Relaxed point defects in Bi6MoO12 (R-3)

Each is one defect in a periodic cell, named by the atoms that it adds and removes. Nearby atoms may have rearranged, and its site needn't be the most stable one. Unless it was free, the lattice is the bulk crystal's, which may come from another functional.

One interstitial P atom (Bi24Mo4O48P, atomic moments summing to 0.9 μB), loosely relaxed in r2SCAN:
77
Lattice="-5.2037 9.0131 0 5.2037 9.0131 0 0 6.0087 -12.4721" pbc="T T T"
Bi -2.216 12.412 -12.455
Bi 0.796 9.733 -12.368
Bi 1.539 13.731 -12.337
O -1.245 10.536 -12.037
O 1.962 11.591 -11.964
O -0.594 13.779 -12.017
O -3.749 16.171 -11.625
O 0.291 22.75 -11.361
O 3.983 16.172 -11.234
O 1.557 18.007 -10.608
O -1.075 16.934 -10.499
O -0.571 19.805 -10.382
O -2.114 12.423 -10.026
O 0.586 9.799 -9.929
O 1.178 13.227 -9.86
P -0.904 6.931 -9.731
Bi -1.671 10.234 -9.526
Bi 2.261 11.278 -9.483
Bi -0.918 14.109 -9.466
Mo 0.032 18.072 -9.412
Bi 1.737 7.665 -9.347
Bi -4.487 12.696 -9.176
O -1.472 8.07 -8.774
O -3.037 14.565 -8.699
Bi 2.382 14.657 -8.588
O 3.701 12.919 -8.432
O 1.22 19.571 -8.411
O -1.725 18.411 -8.303
O 0.521 16.874 -8.183
O -1.187 10.902 -7.358
O 1.437 11.663 -7.308
O -0.654 13.612 -7.338
O 1.306 7.515 -6.965
O -4.484 13.013 -6.754
O -1.575 6.118 -6.621
Bi -2.817 14.537 -6.361
Bi -0.711 8.079 -6.305
Mo -0.055 11.959 -6.264
Bi 2.912 9.361 -6.22
Bi -3.572 10.747 -6.216
Bi 3.819 12.969 -6.166
Bi 0.712 15.815 -5.988
O -0.565 19.697 -5.779
O -3.143 8.552 -5.715
O -1.327 16.481 -5.74
O -1.772 12.388 -5.21
O 0.896 13.285 -5.185
O 0.311 10.567 -5.134
O -0.339 7.598 -4.195
O -0.835 4.835 -4.142
O 1.741 5.796 -4.109
O -3.892 10.417 -3.666
O 0.66 16.197 -3.721
O 3.29 9.342 -3.619
Bi -2.815 8.55 -3.386
Bi 4.489 11.087 -3.242
Mo 0.123 5.989 -3.101
Bi -2.285 12.414 -3.083
Bi 1.438 13.752 -3.052
Bi -1.594 16.272 -3.092
Bi 0.799 9.796 -2.981
O 1.929 11.671 -2.739
O -0.67 13.834 -2.67
O -1.258 10.522 -2.599
O 0.624 4.582 -1.98
O -1.388 6.454 -2.045
O 1.307 7.314 -1.989
O -3.578 8.493 -1.198
O -0.272 1.625 -1.147
O 4.073 8.078 -1.043
O 0.746 10.131 -0.599
O 1.23 13.511 -0.64
O -1.845 12.361 -0.47
Mo -4.939 9.038 -0.16
Bi 2.303 11.665 -0.16
Bi -1.424 10.25 -0.136
Bi -0.808 14.196 -0.066

One interstitial P atom (Bi24Mo4O48P, charge +2, atomic moments summing to 0.8 μB), loosely relaxed in r2SCAN:
77
Lattice="-5.2037 9.0131 0 5.2037 9.0131 0 0 6.0087 -12.4721" pbc="T T T"
Bi -2.22 12.403 -12.346
Bi 1.563 13.796 -12.305
O -1.241 10.531 -11.954
O 1.903 11.645 -11.945
O -0.587 13.829 -11.944
O -4.142 16.338 -11.508
O -4.655 13.694 -11.353
O 3.653 15.525 -11.441
O -0.655 19.113 -10.629
O -1.282 16.512 -10.362
O 1.46 17.483 -10.401
P -0.333 22.118 -10.248
O 0.738 10.093 -9.911
O -1.764 12.36 -9.899
O 1.525 13.531 -9.876
Bi -1.361 10.137 -9.475
Bi 2.283 11.513 -9.493
Bi -0.632 14.306 -9.434
Mo -0.097 17.928 -9.39
Bi 1.631 7.693 -9.255
Bi 2.838 15.676 -9.272
O 4.436 14.092 -9.137
O -0.707 8.018 -8.766
O -2.912 14.618 -8.651
Bi -3.56 12.554 -8.578
O -1.817 18.149 -8.356
O 0.394 16.3 -8.274
O 0.737 19.033 -8.231
O -1.123 10.755 -7.358
O 1.482 11.575 -7.389
O -0.48 13.496 -7.261
O 3.212 15.407 -6.859
O 1.28 7.542 -6.767
O 0.62 4.378 -6.621
Bi -0.795 8.24 -6.356
Mo -0.003 11.986 -6.268
Bi 3.7 13.345 -6.284
Bi 2.85 9.446 -6.176
Bi -2.873 14.738 -6.175
Bi 0.74 15.797 -6.149
Bi -3.747 10.679 -5.97
O -3.314 8.595 -5.727
O 4.484 10.934 -5.732
O -1.27 16.585 -5.65
O 0.507 10.379 -5.186
O -1.6 12.19 -5.171
O 1.068 13.082 -5.142
O -1.268 4.752 -4.217
O -0.574 7.466 -4.197
O 1.484 5.717 -4.143
O -3.977 10.48 -3.729
O 3.238 9.402 -3.642
O 0.626 16.162 -3.586
Bi 4.33 11.329 -3.379
Bi -2.932 8.546 -3.195
Bi -1.484 16.356 -3.182
Mo -0.014 6.075 -3.051
Bi 0.767 9.835 -3.06
Bi -2.286 12.356 -3.069
Bi 1.51 13.788 -3.047
O -1.292 10.48 -2.645
O 1.913 11.655 -2.585
O -0.672 13.777 -2.587
O 0.339 4.44 -2.108
O -1.657 6.376 -2.026
O 0.996 7.142 -1.96
O -0.557 1.759 -1.153
O -3.729 8.826 -1.153
O 4.11 7.981 -1.069
O -1.979 12.277 -0.576
O 0.602 10.181 -0.496
O 1.243 13.504 -0.495
Mo -0.078 0.328 -0.176
Bi -0.85 14.073 -0.243
Bi -1.551 10.151 -0.088
Bi 2.198 11.593 -0.123
Bi 0.772 3.828 -0.002

One interstitial P atom (Bi24Mo4O48P, charge +4, atomic moments summing to 0.6 μB), loosely relaxed in r2SCAN:
77
Lattice="-5.2037 9.0131 0 5.2037 9.0131 0 0 6.0087 -12.4721" pbc="T T T"
Bi 0.746 9.772 -12.449
Bi -2.247 12.357 -12.371
Bi 1.476 13.801 -12.364
O -1.278 10.486 -11.884
O 1.956 11.69 -11.913
O -0.644 13.828 -11.921
O 1.034 7.424 -11.413
O -4.704 13.724 -11.399
O 3.612 15.517 -11.423
O -1.069 16.683 -10.505
O 1.651 17.57 -10.458
O -0.412 19.379 -10.49
O 1.266 13.575 -9.903
O 0.651 10.208 -9.828
O -1.913 12.361 -9.81
Mo 0.072 17.768 -9.696
Bi 2.251 11.679 -9.641
Bi -0.812 14.161 -9.483
Bi -1.441 10.281 -9.416
Bi 1.439 7.843 -9.35
Bi 2.935 15.47 -9.29
Bi -4.42 13.007 -9.245
O 3.945 13.64 -8.933
O -0.631 7.849 -8.76
O -3.289 14.771 -8.822
O 0.419 16.64 -8.256
O -1.471 18.524 -8.224
O 0.898 19.288 -8.171
P -0.518 19.581 -7.633
O 1.49 11.577 -7.348
O -0.508 13.432 -7.322
O -1.191 10.733 -7.19
O -4.616 13.21 -6.802
O 3.202 15.38 -6.753
O 1.258 7.49 -6.554
Bi -0.846 8.189 -6.351
Mo 0.132 12.064 -6.265
Bi 3.661 13.351 -6.321
Bi -2.941 14.609 -6.318
Bi 0.765 15.986 -6.063
O -0.572 19.604 -6.106
Bi -3.166 10.97 -5.969
Bi 2.549 9.238 -5.873
O -3.148 8.746 -5.674
O -1.358 16.409 -5.621
O 1.068 13.177 -5.173
O 0.564 10.407 -5.12
O -1.545 12.255 -5.047
O -1.197 4.732 -4.206
O 1.49 5.591 -4.202
O -0.56 7.433 -4.164
O 3.095 9.303 -3.732
O -3.828 10.644 -3.737
O 0.612 16.312 -3.685
Bi -2.951 8.684 -3.216
Bi -1.525 16.244 -3.229
Mo -0.03 6.01 -3.149
Bi 4.531 11.415 -3.148
Bi 0.81 9.886 -2.975
Bi -2.252 12.51 -2.964
Bi 1.589 13.852 -2.96
O -1.275 10.564 -2.557
O 2.009 11.7 -2.581
O -0.615 13.935 -2.516
O 0.342 4.218 -2.164
O -1.637 6.19 -2.007
O 0.989 6.959 -1.949
O -3.742 8.988 -1.162
O -0.598 1.803 -1.069
O 4.125 8.013 -1.122
O 1.341 13.566 -0.601
O 0.658 10.184 -0.516
O -1.875 12.361 -0.477
Bi -1.528 10.205 -0.284
Bi 2.391 11.575 -0.247
Bi -0.734 14.162 -0.168
Mo 5.152 9.068 -0.01
